Relaxed structures from a DFT study of HCl adsorbed on Mo/Si-terminated tetragonal MoSi2(110)

They can include metastable forms and reference structures, such as a clean host or a free molecule. Learned potentials proposed many of the starting structures, and made any amorphous part.

A slab (ClHMo28Si56), relaxed in rev-vdW-DF2 with the first 42 atoms held:
86
Lattice="12.0174 0 0 -6.0044 10.4182 0 0 0 25" pbc="T T F"
Si 10.746 0.245 6
Mo 8.155 0.744 6
Si 5.564 1.243 6
Si 3.021 1.733 6
Mo 0.43 2.232 6
Si 9.857 2.732 6
Si 7.314 3.222 6
Mo 4.723 3.721 6
Si 2.132 4.22 6
Si -0.411 4.71 6
Mo -3.002 5.209 6
Si 6.424 5.708 6
Si 3.881 6.198 6
Mo 1.29 6.697 6
Si -1.301 7.197 6
Si -3.844 7.686 6
Mo 5.583 8.186 6
Si 2.992 8.685 6
Si 0.449 9.175 6
Mo -2.142 9.674 6
Si -4.733 10.173 6
Mo 0 0 8.274
Si 9.426 0.499 8.274
Si 6.884 0.989 8.274
Mo 4.293 1.488 8.274
Si 1.702 1.988 8.274
Si -0.841 2.477 8.274
Mo 8.585 2.977 8.274
Si 5.994 3.476 8.274
Si 3.451 3.966 8.274
Mo 0.86 4.465 8.274
Si -1.731 4.964 8.274
Si 7.744 5.454 8.274
Mo 5.153 5.953 8.274
Si 2.562 6.452 8.274
Si 0.019 6.942 8.274
Mo -2.572 7.441 8.274
Si 6.854 7.941 8.274
Si 4.312 8.431 8.274
Mo 1.721 8.93 8.274
Si -0.871 9.429 8.274
Si -3.413 9.919 8.274
Mo 8.155 0.744 10.515
Mo 0.43 2.233 10.514
Mo 4.725 3.73 10.529
Mo -3 5.209 10.517
Mo 1.289 6.697 10.517
Mo 5.581 8.175 10.531
Mo -2.142 9.672 10.515
Si 10.746 0.246 10.566
Si 5.563 1.242 10.568
Si 3.021 1.732 10.568
Si 9.857 2.731 10.568
Si 7.316 3.221 10.568
Si 2.13 4.219 10.568
Si -0.412 4.709 10.569
Si 6.428 5.708 10.572
Si 3.878 6.199 10.573
Si -1.3 7.197 10.57
Si -3.842 7.687 10.57
Si 2.99 8.685 10.569
Si 0.449 9.176 10.569
Si -4.732 10.174 10.568
Mo 0.001 0.004 12.717
Mo 4.293 1.49 12.721
Mo 8.585 2.974 12.721
Mo 0.859 4.461 12.721
Mo -2.57 7.445 12.722
Mo 1.72 8.932 12.722
Si 9.404 0.501 12.825
Si 6.907 0.988 12.826
Si 1.676 1.989 12.827
Si -0.82 2.476 12.822
Si 5.973 3.457 12.819
Si 3.466 3.946 12.82
Si -1.752 4.966 12.828
Si 7.785 5.451 12.816
Mo 5.154 5.957 12.753
Si 2.521 6.457 12.817
Si 0.042 6.94 12.829
Si 6.838 7.963 12.826
Si 4.334 8.45 12.826
Si -0.893 9.434 12.824
Si -3.388 9.921 12.829
Cl 5.16 5.969 15.421
H 4.863 4.722 15.682

A slab (ClHMo28Si56), relaxed in rev-vdW-DF2 with the first 42 atoms held:
86
Lattice="12.0174 0 0 -6.0044 10.4182 0 0 0 25" pbc="T T F"
Si 10.746 0.245 6
Mo 8.155 0.744 6
Si 5.564 1.243 6
Si 3.021 1.733 6
Mo 0.43 2.232 6
Si 9.857 2.732 6
Si 7.314 3.222 6
Mo 4.723 3.721 6
Si 2.132 4.22 6
Si -0.411 4.71 6
Mo -3.002 5.209 6
Si 6.424 5.708 6
Si 3.881 6.198 6
Mo 1.29 6.697 6
Si -1.301 7.197 6
Si -3.844 7.686 6
Mo 5.583 8.186 6
Si 2.992 8.685 6
Si 0.449 9.175 6
Mo -2.142 9.674 6
Si -4.733 10.173 6
Mo 0 0 8.274
Si 9.426 0.499 8.274
Si 6.884 0.989 8.274
Mo 4.293 1.488 8.274
Si 1.702 1.988 8.274
Si -0.841 2.477 8.274
Mo 8.585 2.977 8.274
Si 5.994 3.476 8.274
Si 3.451 3.966 8.274
Mo 0.86 4.465 8.274
Si -1.731 4.964 8.274
Si 7.744 5.454 8.274
Mo 5.153 5.953 8.274
Si 2.562 6.452 8.274
Si 0.019 6.942 8.274
Mo -2.572 7.441 8.274
Si 6.854 7.941 8.274
Si 4.312 8.431 8.274
Mo 1.721 8.93 8.274
Si -0.871 9.429 8.274
Si -3.413 9.919 8.274
Mo 8.155 0.743 10.515
Mo 0.43 2.233 10.515
Mo 4.723 3.723 10.515
Mo -3 5.219 10.531
Mo 1.292 6.697 10.517
Mo 5.581 8.186 10.517
Mo -2.144 9.665 10.529
Si 10.745 0.246 10.568
Si 5.564 1.245 10.568
Si 3.022 1.734 10.568
Si 9.857 2.731 10.566
Si 7.313 3.221 10.567
Si 2.132 4.219 10.569
Si -0.41 4.71 10.569
Si 6.422 5.708 10.57
Si 3.88 6.197 10.57
Si -1.297 7.196 10.573
Si -3.847 7.687 10.572
Si 2.993 8.686 10.569
Si 0.451 9.176 10.568
Si -4.735 10.174 10.568
Mo 0 0.003 12.721
Mo 4.292 1.487 12.721
Mo 8.585 2.973 12.717
Mo 0.861 4.462 12.722
Mo 5.151 5.95 12.722
Mo 1.722 8.934 12.721
Si 9.405 0.501 12.822
Si 6.909 0.988 12.828
Si 1.678 1.988 12.826
Si -0.819 2.476 12.824
Si 5.968 3.474 12.828
Si 3.473 3.961 12.824
Si -1.754 4.944 12.826
Si 7.76 5.432 12.826
Si 2.539 6.454 12.83
Si 0.059 6.938 12.817
Mo -2.574 7.438 12.753
Si 6.813 7.944 12.815
Si 4.333 8.429 12.828
Si -0.886 9.448 12.82
Si -3.392 9.938 12.819
Cl -2.589 7.423 15.422
H -2.305 8.672 15.69

A slab (ClHMo28Si56), relaxed in rev-vdW-DF2 with the first 42 atoms held:
86
Lattice="12.0174 0 0 -6.0044 10.4182 0 0 0 25" pbc="T T F"
Si 10.746 0.245 6
Mo 8.155 0.744 6
Si 5.564 1.243 6
Si 3.021 1.733 6
Mo 0.43 2.232 6
Si 9.857 2.732 6
Si 7.314 3.222 6
Mo 4.723 3.721 6
Si 2.132 4.22 6
Si -0.411 4.71 6
Mo -3.002 5.209 6
Si 6.424 5.708 6
Si 3.881 6.198 6
Mo 1.29 6.697 6
Si -1.301 7.197 6
Si -3.844 7.686 6
Mo 5.583 8.186 6
Si 2.992 8.685 6
Si 0.449 9.175 6
Mo -2.142 9.674 6
Si -4.733 10.173 6
Mo 0 0 8.274
Si 9.426 0.499 8.274
Si 6.884 0.989 8.274
Mo 4.293 1.488 8.274
Si 1.702 1.988 8.274
Si -0.841 2.477 8.274
Mo 8.585 2.977 8.274
Si 5.994 3.476 8.274
Si 3.451 3.966 8.274
Mo 0.86 4.465 8.274
Si -1.731 4.964 8.274
Si 7.744 5.454 8.274
Mo 5.153 5.953 8.274
Si 2.562 6.452 8.274
Si 0.019 6.942 8.274
Mo -2.572 7.441 8.274
Si 6.854 7.941 8.274
Si 4.312 8.431 8.274
Mo 1.721 8.93 8.274
Si -0.871 9.429 8.274
Si -3.413 9.919 8.274
Mo 8.153 0.744 10.517
Mo 0.428 2.223 10.529
Mo 4.722 3.72 10.514
Mo -3.002 5.209 10.515
Mo 1.291 6.699 10.516
Mo 5.585 8.196 10.531
Mo -2.14 9.674 10.517
Si 10.742 0.245 10.572
Si 5.565 1.244 10.569
Si 3.023 1.734 10.568
Si 9.855 2.732 10.568
Si 7.313 3.223 10.568
Si 2.132 4.221 10.569
Si -0.411 4.711 10.568
Si 6.424 5.707 10.567
Si 3.881 6.197 10.567
Si -1.3 7.196 10.569
Si -3.842 7.686 10.569
Si 2.99 8.684 10.57
Si 0.448 9.174 10.57
Si -4.729 10.173 10.572
Mo 4.294 1.492 12.721
Mo 8.585 2.979 12.721
Mo 0.86 4.464 12.721
Mo 5.152 5.949 12.717
Mo -2.571 7.439 12.722
Mo 1.718 8.927 12.722
Si 9.385 0.502 12.816
Si 6.905 0.987 12.828
Si 1.686 2.007 12.82
Si -0.819 2.496 12.82
Si 5.973 3.478 12.822
Si 3.477 3.964 12.828
Si -1.754 4.965 12.826
Si 7.766 5.452 12.825
Si 2.537 6.451 12.828
Si 0.041 6.938 12.824
Si 6.832 7.921 12.825
Si 4.327 8.409 12.826
Si -0.893 9.43 12.83
Si -3.372 9.914 12.817
Mo 6.012 10.414 12.754
Cl 6.008 10.402 15.424
H 0.278 1.234 15.687

A slab (ClHMo28Si56), relaxed in rev-vdW-DF2 with the first 42 atoms held:
86
Lattice="12.0174 0 0 -6.0044 10.4182 0 0 0 25" pbc="T T F"
Si 10.746 0.245 6
Mo 8.155 0.744 6
Si 5.564 1.243 6
Si 3.021 1.733 6
Mo 0.43 2.232 6
Si 9.857 2.732 6
Si 7.314 3.222 6
Mo 4.723 3.721 6
Si 2.132 4.22 6
Si -0.411 4.71 6
Mo -3.002 5.209 6
Si 6.424 5.708 6
Si 3.881 6.198 6
Mo 1.29 6.697 6
Si -1.301 7.197 6
Si -3.844 7.686 6
Mo 5.583 8.186 6
Si 2.992 8.685 6
Si 0.449 9.175 6
Mo -2.142 9.674 6
Si -4.733 10.173 6
Mo 0 0 8.274
Si 9.426 0.499 8.274
Si 6.884 0.989 8.274
Mo 4.293 1.488 8.274
Si 1.702 1.988 8.274
Si -0.841 2.477 8.274
Mo 8.585 2.977 8.274
Si 5.994 3.476 8.274
Si 3.451 3.966 8.274
Mo 0.86 4.465 8.274
Si -1.731 4.964 8.274
Si 7.744 5.454 8.274
Mo 5.153 5.953 8.274
Si 2.562 6.452 8.274
Si 0.019 6.942 8.274
Mo -2.572 7.441 8.274
Si 6.854 7.941 8.274
Si 4.312 8.431 8.274
Mo 1.721 8.93 8.274
Si -0.871 9.429 8.274
Si -3.413 9.919 8.274
Mo 8.161 0.739 10.512
Mo 0.429 2.233 10.519
Mo 9.011 5.21 10.518
Mo 1.285 6.698 10.507
Mo 5.581 8.185 10.512
Mo -2.135 9.686 10.524
Si 10.746 0.243 10.569
Si 5.574 1.237 10.579
Si 3.032 1.739 10.601
Si 9.86 2.732 10.57
Si 7.321 3.215 10.553
Mo 4.723 3.701 10.557
Si 2.123 4.22 10.562
Si -0.42 4.715 10.563
Si 6.425 5.708 10.571
Si 3.877 6.202 10.559
Si -1.305 7.197 10.565
Si -3.844 7.689 10.567
Si 2.994 8.682 10.564
Si 0.448 9.173 10.567
Si -4.736 10.171 10.557
Mo 8.573 2.97 12.71
Mo 0.844 4.468 12.71
Mo 5.14 5.963 12.711
Mo -2.571 7.467 12.717
Mo 1.721 8.921 12.713
Mo -5.995 10.415 12.714
Si 9.417 0.496 12.832
Si 6.955 0.972 12.806
Si 1.637 1.983 12.839
Si -0.823 2.484 12.843
Si 6.019 3.55 12.826
Si 3.402 4.063 12.814
Si -1.766 4.968 12.829
Si 2.529 6.471 12.816
Si 0.036 6.941 12.819
Si 6.828 7.939 12.819
Si 4.337 8.439 12.822
Si -0.887 9.393 12.828
Si -3.402 9.915 12.811
Mo 4.285 1.5 12.85
Si 7.778 5.47 12.851
H 5.196 2.675 13.964
Cl 3.555 1.135 15.196

A slab (ClHMo28Si56), relaxed in rev-vdW-DF2 with the first 42 atoms held:
86
Lattice="12.0174 0 0 -6.0044 10.4182 0 0 0 25" pbc="T T F"
Si 10.746 0.245 6
Mo 8.155 0.744 6
Si 5.564 1.243 6
Si 3.021 1.733 6
Mo 0.43 2.232 6
Si 9.857 2.732 6
Si 7.314 3.222 6
Mo 4.723 3.721 6
Si 2.132 4.22 6
Si -0.411 4.71 6
Mo -3.002 5.209 6
Si 6.424 5.708 6
Si 3.881 6.198 6
Mo 1.29 6.697 6
Si -1.301 7.197 6
Si -3.844 7.686 6
Mo 5.583 8.186 6
Si 2.992 8.685 6
Si 0.449 9.175 6
Mo -2.142 9.674 6
Si -4.733 10.173 6
Mo 0 0 8.274
Si 9.426 0.499 8.274
Si 6.884 0.989 8.274
Mo 4.293 1.488 8.274
Si 1.702 1.988 8.274
Si -0.841 2.477 8.274
Mo 8.585 2.977 8.274
Si 5.994 3.476 8.274
Si 3.451 3.966 8.274
Mo 0.86 4.465 8.274
Si -1.731 4.964 8.274
Si 7.744 5.454 8.274
Mo 5.153 5.953 8.274
Si 2.562 6.452 8.274
Si 0.019 6.942 8.274
Mo -2.572 7.441 8.274
Si 6.854 7.941 8.274
Si 4.312 8.431 8.274
Mo 1.721 8.93 8.274
Si -0.871 9.429 8.274
Si -3.413 9.919 8.274
Mo 8.157 0.745 10.514
Mo 0.435 2.237 10.512
Mo 4.725 3.741 10.532
Mo -2.992 5.206 10.52
Mo 1.283 6.698 10.512
Mo 5.575 8.167 10.534
Mo -2.143 9.669 10.514
Si 10.745 0.252 10.567
Si 5.567 1.238 10.561
Si 3.024 1.731 10.562
Si 9.858 2.734 10.567
Si 7.321 3.227 10.56
Si 2.134 4.225 10.562
Si -0.412 4.713 10.575
Si 6.436 5.707 10.571
Si 3.868 6.202 10.581
Si -1.302 7.194 10.569
Si -3.841 7.678 10.559
Si 2.992 8.681 10.562
Si 0.448 9.17 10.569
Si -4.732 10.175 10.562
Mo 0.007 0.025 12.713
Mo 4.302 1.468 12.709
Mo 8.572 2.987 12.714
Mo 0.887 4.47 12.713
Mo -2.596 7.437 12.713
Mo 1.737 8.915 12.712
Si 9.402 0.517 12.827
Si 6.905 0.963 12.817
Si 1.689 1.988 12.813
Si -0.817 2.502 12.807
Si 5.984 3.442 12.786
Si 3.463 3.902 12.829
Si 0.038 6.932 12.827
Si 6.852 7.982 12.785
Si 4.343 8.492 12.836
Si -0.888 9.405 12.822
Si -3.389 9.924 12.815
Si -1.76 4.976 12.855
Mo 5.122 5.958 12.87
Si 2.557 6.452 12.869
Si 7.748 5.453 12.973
H 3.89 6.202 14.147
Cl 6.566 5.687 15.041
